Relaxed structures: Pm-3m YPt3(111) on Pnnm Ti2Se(010)

4 cells of YPt3(111) on 3 of Ti2Se(010), with [1-21] along [001]; the film is strained by +2.8% and +1.2% in the plane and −1.4% along its normal. The learned potential PET-MAD placed the film on the substrate, for up to three pairs of terminations. DFT then relaxed up to 6 Å on each side of the interface, with the rest of the substrate held and the rest of the film rigid, and the same atoms of each slab alone.

The interface (60 Pt, 36 Se, 72 Ti and 20 Y atoms), relaxed in r2SCAN+rVV10:
188
Lattice="10.2932 0 0 0 11.706 0 0 0 38.4" pbc="T T F"
Se 3.429 9.589 6.661
Se 6.86 9.589 6.661
Se 10.291 9.589 6.661
Se 0.001 2.915 7.536
Se 3.432 2.915 7.536
Se 6.863 2.915 7.536
Ti 3.429 0.247 7.575
Ti 6.86 0.247 7.575
Ti 10.291 0.247 7.575
Ti 1.714 4.913 7.735
Ti 5.145 4.913 7.735
Ti 8.576 4.913 7.735
Ti 3.429 7.254 7.781
Ti 6.861 7.254 7.781
Ti 10.292 7.254 7.781
Ti 1.716 9.982 8.571
Ti 5.147 9.982 8.571
Ti 8.578 9.982 8.571
Ti 1.717 1.712 9.144
Ti 5.148 1.712 9.144
Ti 8.579 1.712 9.144
Ti 0.001 4.497 9.868
Ti 3.432 4.497 9.868
Ti 6.863 4.497 9.868
Ti 1.717 6.836 9.872
Ti 5.148 6.836 9.872
Ti 8.579 6.836 9.872
Se 0.001 8.696 10.088
Se 3.432 8.696 10.088
Se 6.863 8.696 10.088
Ti 3.429 11.366 10.4
Ti 6.86 11.366 10.4
Ti 10.291 11.366 10.4
Se 0.001 2.196 11.012
Se 3.432 2.196 11.012
Se 6.863 2.196 11.012
Se 1.714 5.067 11.782
Se 5.145 5.067 11.782
Se 8.576 5.067 11.782
Ti 1.715 9.481 11.786
Ti 5.146 9.481 11.786
Ti 8.577 9.481 11.786
Ti 0 6.928 12.247
Ti 3.431 6.928 12.247
Ti 6.862 6.928 12.247
Ti 1.716 1.075 12.586
Ti 5.147 1.075 12.586
Ti 8.578 1.075 12.586
Ti 0 3.646 13.064
Ti 3.431 3.646 13.064
Ti 6.862 3.646 13.064
Se 0 10.912 13.055
Se 3.431 10.912 13.055
Se 6.862 10.912 13.055
Se 1.716 8.041 13.865
Se 5.147 8.041 13.865
Se 8.578 8.041 13.865
Ti 1.716 5.505 14.463
Ti 5.147 5.505 14.463
Ti 8.578 5.505 14.463
Se 1.716 2.868 14.794
Se 5.147 2.868 14.794
Se 8.578 2.868 14.794
Ti 0 1.004 14.931
Ti 3.431 1.004 14.931
Ti 6.862 1.004 14.931
Ti 1.716 10.363 14.963
Ti 5.147 10.363 14.963
Ti 8.578 10.363 14.963
Ti 3.423 7.554 15.741
Ti 0.004 7.559 15.756
Ti 6.879 7.567 15.757
Ti 3.41 4.124 16.345
Ti 6.882 4.173 16.321
Ti 0.012 4.142 16.363
Ti 1.726 1.325 17.095
Ti 5.081 1.339 17.073
Ti 8.624 1.322 17.068
Ti 6.88 10.629 17.09
Se 5.133 8.831 17.246
Ti 0.023 10.69 17.171
Ti 3.399 10.712 17.151
Se 1.714 8.819 17.303
Se 8.614 8.822 17.346
Ti 5.154 6.174 17.508
Ti 1.692 6.157 17.573
Ti 8.614 6.192 17.595
Se 8.584 3.628 18.214
Se 5.165 3.654 18.184
Se 1.702 3.6 18.306
Se 6.821 0.695 18.799
Se 0.034 0.843 18.983
Se 3.463 0.77 19.14
Ti 3.457 8.172 19.058
Ti 6.817 8.255 19.089
Ti 0.048 8.258 19.201
Ti 5.109 10.475 19.442
Ti 1.707 10.609 19.516
Ti 8.649 10.669 19.626
Ti 3.439 4.708 19.793
Ti 6.961 4.743 19.908
Ti 10.215 4.756 19.865
Se 5.196 6.572 20.056
Ti 8.358 1.961 20.167
Se 1.751 6.54 20.16
Se 8.56 6.721 20.181
Ti 5.367 2.243 20.274
Ti 1.687 2.259 20.794
Pt 2.957 9.143 21.334
Pt 6.557 10.629 21.403
Pt 0.394 9.951 21.549
Pt 8.816 0.109 22.052
Pt 3.907 3.14 22.132
Pt 6.458 4.181 22.237
Pt 1.408 4.497 22.166
Pt 6.426 1.509 22.356
Pt 9.142 5.771 22.419
Pt 1.068 7.395 22.447
Y 8.39 8.614 22.372
Y 3.854 11.682 22.361
Pt 1.01 0.75 22.499
Y 3.895 6.202 22.508
Y 9.182 2.995 22.616
Pt 5.203 8.834 22.677
Pt 9.751 10.258 24.534
Pt 4.691 1.52 24.641
Y 2.111 2.942 24.571
Pt 4.668 4.429 24.617
Y 7.21 5.865 24.632
Y 2.084 8.872 24.612
Y 7.232 11.684 24.646
Pt 2.209 0.048 24.74
Pt 7.256 2.933 24.723
Pt 9.853 4.49 24.748
Pt 2.111 5.882 24.671
Pt 9.752 7.431 24.674
Pt 9.825 1.427 24.77
Pt 4.657 7.343 24.826
Pt 7.136 8.788 24.76
Pt 4.641 10.332 24.783
Y 0.387 0.047 27.014
Pt 5.535 0.048 27.015
Pt 2.961 1.51 27.013
Pt 8.107 1.509 27.014
Pt 0.388 2.975 27.015
Y 5.533 2.974 27.014
Pt 2.96 4.436 27.014
Pt 8.107 4.436 27.013
Y 0.387 5.9 27.014
Pt 5.535 5.901 27.015
Pt 2.961 7.363 27.013
Pt 8.107 7.362 27.014
Pt 0.388 8.828 27.015
Y 5.533 8.827 27.014
Pt 2.96 10.289 27.014
Pt 8.107 10.289 27.013
Y 3.826 0.048 29.326
Pt 8.938 0.049 29.323
Pt 1.267 1.534 29.325
Pt 6.415 1.49 29.324
Pt 3.792 2.975 29.323
Y 8.972 2.974 29.326
Pt 1.268 4.417 29.324
Pt 6.413 4.46 29.325
Y 3.826 5.901 29.326
Pt 8.938 5.902 29.323
Pt 6.415 7.343 29.324
Pt 1.267 7.387 29.325
Pt 3.792 8.828 29.323
Y 8.972 8.828 29.326
Pt 1.268 10.27 29.324
Pt 6.413 10.313 29.325
Pt 2.138 0.052 31.596
Pt 4.69 1.505 31.593
Pt 9.838 1.524 31.591
Pt 7.285 2.979 31.596
Pt 9.836 4.431 31.593
Pt 4.691 4.451 31.591
Pt 2.138 5.905 31.596
Pt 4.69 7.358 31.593
Pt 9.838 7.378 31.591
Pt 7.285 8.832 31.596
Pt 4.691 10.304 31.591
Pt 9.836 10.284 31.593
Y 7.266 0.053 31.778
Y 2.119 2.979 31.778
Y 7.266 5.906 31.778
Y 2.119 8.832 31.778

The strained slab of Pm-3m YPt3(111) alone (60 Pt and 20 Y atoms), relaxed in r2SCAN+rVV10:
80
Lattice="10.2932 0 0 0 11.706 0 0 0 23.04" pbc="T T F"
Y 3.807 0.055 6.789
Y 8.954 2.982 6.789
Y 3.807 5.908 6.789
Y 8.954 8.835 6.789
Pt 8.941 0.055 6.962
Pt 1.235 1.524 6.965
Pt 6.382 1.512 6.965
Pt 3.795 2.981 6.962
Pt 1.236 4.439 6.965
Pt 6.382 4.45 6.965
Pt 8.941 5.908 6.962
Pt 1.235 7.377 6.965
Pt 6.382 7.365 6.965
Pt 3.795 8.834 6.962
Pt 1.236 10.292 6.965
Pt 6.382 10.303 6.965
Pt 2.142 0.054 9.209
Y 7.257 0.054 9.206
Pt 4.673 1.501 9.208
Pt 9.819 1.535 9.209
Y 2.11 2.981 9.206
Pt 7.288 2.98 9.209
Pt 9.819 4.427 9.208
Pt 4.672 4.461 9.209
Pt 2.142 5.907 9.209
Y 7.257 5.907 9.206
Pt 4.673 7.354 9.208
Pt 9.819 7.388 9.209
Y 2.11 8.834 9.206
Pt 7.288 8.833 9.209
Pt 4.672 10.314 9.209
Pt 9.819 10.28 9.208
Y 0.408 0.054 11.519
Pt 5.556 0.055 11.52
Pt 2.982 1.517 11.518
Pt 8.128 1.516 11.52
Pt 0.41 2.982 11.52
Y 5.555 2.981 11.519
Pt 2.982 4.443 11.52
Pt 8.129 4.444 11.518
Y 0.408 5.907 11.519
Pt 5.556 5.908 11.52
Pt 2.982 7.37 11.518
Pt 8.128 7.369 11.52
Pt 0.41 8.835 11.52
Y 5.555 8.834 11.519
Pt 2.982 10.296 11.52
Pt 8.129 10.296 11.518
Y 3.847 0.055 13.831
Pt 8.96 0.056 13.829
Pt 1.288 1.541 13.83
Pt 6.436 1.497 13.83
Pt 3.813 2.982 13.829
Y 8.994 2.982 13.831
Pt 1.289 4.424 13.83
Pt 6.435 4.467 13.83
Y 3.847 5.908 13.831
Pt 8.96 5.909 13.829
Pt 1.288 7.394 13.83
Pt 6.436 7.35 13.83
Pt 3.813 8.835 13.829
Y 8.994 8.835 13.831
Pt 1.289 10.277 13.83
Pt 6.435 10.32 13.83
Pt 2.16 0.059 16.101
Pt 4.711 1.512 16.099
Pt 9.859 1.532 16.097
Pt 7.306 2.986 16.101
Pt 9.858 4.439 16.099
Pt 4.713 4.458 16.097
Pt 2.16 5.912 16.101
Pt 4.711 7.365 16.099
Pt 9.859 7.385 16.097
Pt 7.306 8.839 16.101
Pt 4.713 10.311 16.097
Pt 9.858 10.292 16.099
Y 7.287 0.06 16.283
Y 2.141 2.986 16.283
Y 7.287 5.913 16.283
Y 2.141 8.839 16.283

The interface (60 Pt, 36 Se, 72 Ti and 20 Y atoms), relaxed in r2SCAN+rVV10:
188
Lattice="10.2932 0 0 0 11.706 0 0 0 38.4" pbc="T T F"
Se 1.715 5.044 6.769
Se 5.146 5.044 6.769
Se 8.577 5.044 6.769
Ti 1.711 9.221 6.915
Ti 5.142 9.221 6.915
Ti 8.573 9.221 6.915
Ti 0.001 6.844 7.5
Ti 3.432 6.844 7.5
Ti 6.863 6.844 7.5
Ti 1.716 1.283 7.813
Ti 5.147 1.283 7.813
Ti 8.578 1.283 7.813
Se 3.429 11.002 7.833
Se 6.86 11.002 7.833
Se 10.291 11.002 7.833
Ti -0.001 3.64 8.112
Ti 3.43 3.64 8.112
Ti 6.861 3.64 8.112
Se 1.717 8.017 8.985
Se 5.148 8.017 8.985
Se 8.579 8.017 8.985
Ti 1.716 5.486 9.481
Ti 5.147 5.486 9.481
Ti 8.578 5.486 9.481
Ti 0 0.989 9.925
Ti 3.431 0.989 9.925
Ti 6.862 0.989 9.925
Se 1.716 2.876 9.862
Se 5.147 2.876 9.862
Se 8.578 2.876 9.862
Ti 1.716 10.375 9.92
Ti 5.147 10.375 9.92
Ti 8.578 10.375 9.92
Ti 0.001 7.522 10.815
Ti 3.432 7.522 10.815
Ti 6.863 7.522 10.815
Ti 3.43 4.165 11.353
Ti 6.861 4.165 11.353
Ti 10.292 4.165 11.353
Ti 1.716 1.343 12.12
Ti 5.147 1.343 12.12
Ti 8.578 1.343 12.12
Ti 0 10.702 12.151
Ti 3.431 10.702 12.151
Ti 6.862 10.702 12.151
Se 1.716 8.838 12.288
Se 5.147 8.838 12.288
Se 8.578 8.838 12.288
Ti 1.716 6.201 12.62
Ti 5.147 6.201 12.62
Ti 8.578 6.201 12.62
Se 1.716 3.665 13.217
Se 5.147 3.665 13.217
Se 8.578 3.665 13.217
Se 0 0.794 14.027
Se 3.431 0.794 14.027
Se 6.862 0.794 14.027
Ti 0 8.06 14.019
Ti 3.431 8.06 14.019
Ti 6.862 8.06 14.019
Ti 1.716 10.631 14.496
Ti 5.147 10.631 14.496
Ti 8.578 10.631 14.496
Ti 0 4.778 14.835
Ti 3.431 4.778 14.835
Ti 6.862 4.778 14.835
Ti 1.719 2.213 15.29
Ti 5.121 2.219 15.283
Ti 8.575 2.206 15.271
Se 1.722 6.628 15.339
Se 5.16 6.637 15.34
Se 8.571 6.648 15.345
Se 0.015 9.481 16.078
Se 3.438 9.502 16.081
Se 6.865 9.505 16.098
Ti 0.019 0.335 16.646
Ti 6.856 0.357 16.642
Ti 3.393 0.35 16.657
Se 3.422 3.046 17.024
Se 10.286 3.03 16.98
Se 6.835 3.072 16.95
Ti 3.466 7.2 17.24
Ti 1.696 4.897 17.337
Ti 5.136 4.93 17.34
Ti 8.579 4.898 17.274
Ti 0.013 7.165 17.256
Ti 6.864 7.201 17.317
Ti 1.715 10.017 17.892
Ti 8.628 9.99 17.907
Ti 5.136 10.117 17.909
Ti 5.125 1.643 18.396
Ti 8.515 1.737 18.37
Ti 1.693 1.67 18.46
Ti 7.046 4.619 19.38
Se 0.122 8.601 19.439
Se 3.474 8.749 19.399
Se 6.835 8.975 19.43
Ti 1.917 6.625 19.48
Ti 3.38 4.322 19.659
Ti 10.197 4.492 19.654
Ti 5.207 6.827 19.789
Ti 7.252 11.481 19.834
Ti 8.447 7.003 19.918
Ti 3.225 11.182 19.971
Ti 10.239 11.16 19.978
Se 10.143 2.013 20.182
Se 6.757 2.223 20.194
Se 3.471 1.899 20.291
Pt 1.334 4.649 21.741
Pt 3.788 5.85 21.725
Pt 8.952 5.461 21.852
Pt 6.55 6.773 21.967
Pt 3.687 8.595 22.091
Pt 1.417 10.289 22.087
Pt 8.997 11.284 22.14
Pt 8.831 8.38 22.228
Pt 6.643 0.92 22.328
Pt 8.968 2.564 22.347
Y 1.105 7.335 22.316
Y 6.346 9.731 22.278
Pt 3.966 11.395 22.323
Y 1.385 1.331 22.392
Pt 3.6 3.194 22.357
Y 6.333 4.021 22.381
Y 9.912 4.124 24.503
Pt 2.146 5.601 24.473
Y 4.71 7.048 24.471
Y 9.882 9.937 24.547
Pt 9.876 1.135 24.584
Y 4.747 1.246 24.57
Pt 7.331 2.644 24.59
Pt 2.156 2.691 24.645
Pt 4.697 4.166 24.617
Pt 7.298 5.563 24.559
Pt 9.828 6.992 24.559
Pt 7.276 8.432 24.575
Pt 2.167 8.531 24.567
Pt 4.718 9.965 24.583
Pt 7.266 11.328 24.58
Pt 2.163 11.446 24.606
Pt 3.021 1.187 26.885
Y 8.166 1.186 26.884
Pt 0.447 2.649 26.883
Pt 5.593 2.648 26.884
Y 3.02 4.112 26.884
Pt 8.168 4.114 26.885
Pt 0.447 5.574 26.884
Pt 5.594 5.575 26.883
Pt 3.021 7.04 26.885
Y 8.166 7.039 26.884
Pt 0.447 8.502 26.883
Pt 5.593 8.501 26.884
Y 3.02 9.966 26.884
Pt 8.168 9.966 26.885
Pt 0.447 11.427 26.884
Pt 5.594 11.428 26.883
Y 1.312 1.187 29.196
Pt 6.425 1.188 29.193
Pt 3.901 2.629 29.195
Pt 9.046 2.673 29.195
Pt 1.278 4.114 29.193
Y 6.459 4.113 29.196
Pt 3.9 5.599 29.195
Pt 9.048 5.556 29.195
Y 1.312 7.04 29.196
Pt 6.425 7.041 29.193
Pt 3.901 8.482 29.195
Pt 9.046 8.526 29.195
Pt 1.278 9.967 29.193
Y 6.459 9.966 29.196
Pt 9.048 11.409 29.195
Pt 3.9 11.452 29.195
Pt 9.918 1.191 31.466
Pt 2.176 2.644 31.463
Pt 7.324 2.663 31.462
Pt 4.771 4.118 31.466
Pt 2.178 5.59 31.462
Pt 7.323 5.57 31.463
Pt 9.918 7.044 31.466
Pt 2.176 8.497 31.463
Pt 7.324 8.516 31.462
Pt 4.771 9.971 31.466
Pt 2.178 11.443 31.462
Pt 7.323 11.423 31.463
Y 4.752 1.192 31.648
Y 9.899 4.118 31.648
Y 4.752 7.045 31.648
Y 9.899 9.971 31.648
